Relaxed point defects in GeAsTe3 (P21/m)

Each is one defect in a periodic cell, named by the atoms that it adds and removes. Nearby atoms may have rearranged, and its site needn't be the most stable one. Unless it was free, the lattice is the bulk crystal's, which may come from another functional.

One As vacancy (As11Ge12Te36), relaxed in r2SCAN+rVV10:
59
Lattice="-4.5633 0 -10.2239 0 -11.8012 0 -9.6877 -23.6024 10.2142" pbc="T T T"
Te -5.18 -10.819 -8.505
Te -5.174 -6.908 -8.533
Te -5.174 -2.929 -8.533
Te -7.626 -18.689 -5.163
Te -7.626 -14.75 -5.163
Te -7.621 -10.819 -5.166
Te -4.133 -12.844 -5.066
Te -4.133 -8.794 -5.066
Te -4.003 -4.918 -5.099
As -8.93 -20.657 -3.594
As -8.925 -16.72 -3.588
As -8.93 -12.782 -3.594
As -1.751 -4.918 -3.631
As -2.02 -8.732 -3.511
As -2.02 -1.105 -3.511
Te -10.106 -26.545 -1.757
Te -10.106 -18.695 -1.757
Te -2.946 -14.738 -1.822
Te -2.946 -6.9 -1.822
Te -10.119 -22.62 -1.739
Te -6.446 -20.656 -1.694
Te -6.442 -16.72 -1.696
Te -6.446 -12.783 -1.694
Te -3.082 -10.819 -1.71
Ge -8.698 -16.72 -0.059
Ge -12.614 -30.509 -0.039
Ge -12.614 -26.533 -0.039
Ge -8.697 -24.568 -0.046
Ge -8.697 -20.673 -0.046
Ge -1.575 -12.725 0.011
Ge -5.469 -10.819 0.019
Ge -1.575 -8.913 0.011
Ge -1.496 -4.918 0.034
Ge -12.605 -22.62 0.063
Ge -5.549 -18.698 0.065
Ge -5.549 -14.741 0.065
Te -7.754 -22.62 1.702
Te -7.756 -18.686 1.685
Te -4.094 -16.72 1.75
Te -7.756 -14.753 1.685
Te -11.2 -28.521 1.778
Te -11.145 -24.604 1.753
Te -11.145 -20.637 1.753
Te -4.104 -12.78 1.753
Te -4.104 -8.858 1.753
As -12.369 -30.448 3.531
As -12.369 -26.594 3.531
As -5.292 -22.62 3.578
As -5.299 -18.678 3.588
As -5.299 -14.761 3.588
Te -12.133 -34.421 3.756
Te -10.179 -30.532 5.063
Te -10.179 -26.51 5.063
Te -6.603 -24.581 5.156
Te -6.603 -20.66 5.156
Te -6.604 -16.72 5.168
Te -8.986 -28.521 8.51
Te -9.013 -32.506 8.554
Te -9.013 -24.535 8.554

One Te vacancy (As12Ge12Te35), relaxed in r2SCAN+rVV10:
59
Lattice="-4.5633 0 -10.2239 0 -11.8012 0 -9.6877 -23.6024 10.2142" pbc="T T T"
Te -5.243 -6.891 -8.605
Te -5.243 -2.943 -8.605
Te -5.187 -10.818 -8.537
Te -7.642 -18.694 -5.189
Te -7.642 -14.743 -5.189
Te -7.638 -10.818 -5.174
Te -4.165 -4.917 -5.177
Te -4.083 -12.745 -5.129
Te -4.083 -8.89 -5.129
As -1.788 -8.862 -3.746
As -1.788 -0.972 -3.746
As -8.931 -20.651 -3.598
As -8.953 -16.718 -3.632
As -8.931 -12.786 -3.598
As -2.106 -4.917 -3.516
Te -10.134 -26.567 -1.767
Te -10.125 -22.619 -1.77
Te -10.134 -18.671 -1.767
Te -3.066 -14.746 -1.832
Te -3.066 -6.89 -1.832
Te -6.437 -20.665 -1.699
Te -6.482 -16.718 -1.712
Te -6.437 -12.771 -1.699
Ge -12.641 -30.472 -0.078
Ge -12.641 -26.567 -0.078
Ge -8.71 -16.718 -0.08
Ge -1.667 -4.917 -0.093
Ge -8.759 -24.599 -0.047
Ge -12.649 -22.619 -0.036
Ge -8.759 -20.639 -0.047
Ge -5.532 -18.673 0.018
Ge -5.532 -14.764 0.018
Ge -1.575 -12.83 -0.033
Ge -1.575 -8.806 -0.033
Ge -5.617 -10.818 0.11
Te -11.246 -24.57 1.691
Te -7.79 -22.619 1.695
Te -11.246 -20.668 1.691
Te -7.779 -18.682 1.675
Te -4.116 -16.718 1.728
Te -7.779 -14.755 1.675
Te -11.224 -28.52 1.804
Te -4.126 -12.773 1.755
Te -4.126 -8.862 1.755
As -12.505 -34.42 3.483
As -12.46 -30.486 3.491
As -12.46 -26.554 3.491
As -5.316 -22.619 3.587
As -5.32 -18.709 3.563
As -5.32 -14.728 3.563
Te -10.186 -22.619 4.934
Te -10.266 -30.572 5.054
Te -10.266 -26.467 5.054
Te -6.635 -16.718 5.144
Te -6.617 -24.594 5.162
Te -6.617 -20.644 5.162
Te -9.012 -32.448 8.479
Te -9.078 -28.52 8.458
Te -9.012 -24.591 8.479

One Ge vacancy (As12Ge11Te36), relaxed in r2SCAN+rVV10:
59
Lattice="-4.5633 0 -10.2239 0 -11.8012 0 -9.6877 -23.6024 10.2142" pbc="T T T"
Te -5.231 -2.899 -8.572
Te -5.208 -10.784 -8.53
Te -5.233 -6.831 -8.511
Te -7.632 -18.669 -5.214
Te -7.615 -14.77 -5.205
Te -7.611 -10.833 -5.218
Te -4.054 -12.789 -5.14
Te -3.935 -8.853 -4.989
Te -4.071 -4.936 -5.021
As -8.915 -20.64 -3.634
As -8.946 -16.755 -3.585
As -8.901 -12.868 -3.643
As -1.766 -4.878 -3.597
As -1.811 -0.936 -3.617
As -1.79 -8.825 -3.491
Te -10.155 -26.556 -1.829
Te -10.116 -22.594 -1.847
Te -10.147 -18.71 -1.843
Te -6.485 -16.735 -1.759
Te -3.026 -14.744 -1.762
Te -6.49 -12.82 -1.75
Te -3.037 -10.814 -1.821
Te -6.475 -20.674 -1.738
Te -3.01 -6.881 -1.75
Te -12.733 -22.219 -0.283
Ge -8.72 -24.615 -0.069
Ge -8.738 -20.684 -0.067
Ge -8.766 -16.738 -0.066
Ge -1.639 -12.751 -0.076
Ge -1.6 -4.875 -0.075
Ge -12.645 -30.437 0.032
Ge -12.652 -26.462 0.023
Ge -5.564 -18.694 -0.024
Ge -5.521 -14.791 -0.027
Ge -5.548 -10.861 -0.023
Ge -1.919 -8.791 0.223
Te -11.326 -28.563 1.56
Te -7.769 -22.638 1.639
Te -7.791 -18.697 1.648
Te -7.787 -14.772 1.646
Te -4.128 -16.718 1.697
Te -4.124 -12.798 1.694
Te -4.185 -8.848 1.68
Te -11.173 -24.68 1.819
Te -11.144 -20.665 1.793
As -12.274 -34.456 3.461
As -5.265 -14.79 3.51
As -12.473 -26.509 3.608
As -5.32 -22.704 3.611
As -5.354 -18.636 3.606
As -12.473 -30.444 3.669
Te -10.183 -30.439 5.05
Te -10.205 -26.566 5.05
Te -6.599 -24.603 5.114
Te -10.147 -22.655 5.053
Te -6.616 -20.657 5.149
Te -6.617 -16.72 5.126
Te -9.096 -24.53 8.415
Te -9.056 -28.464 8.478
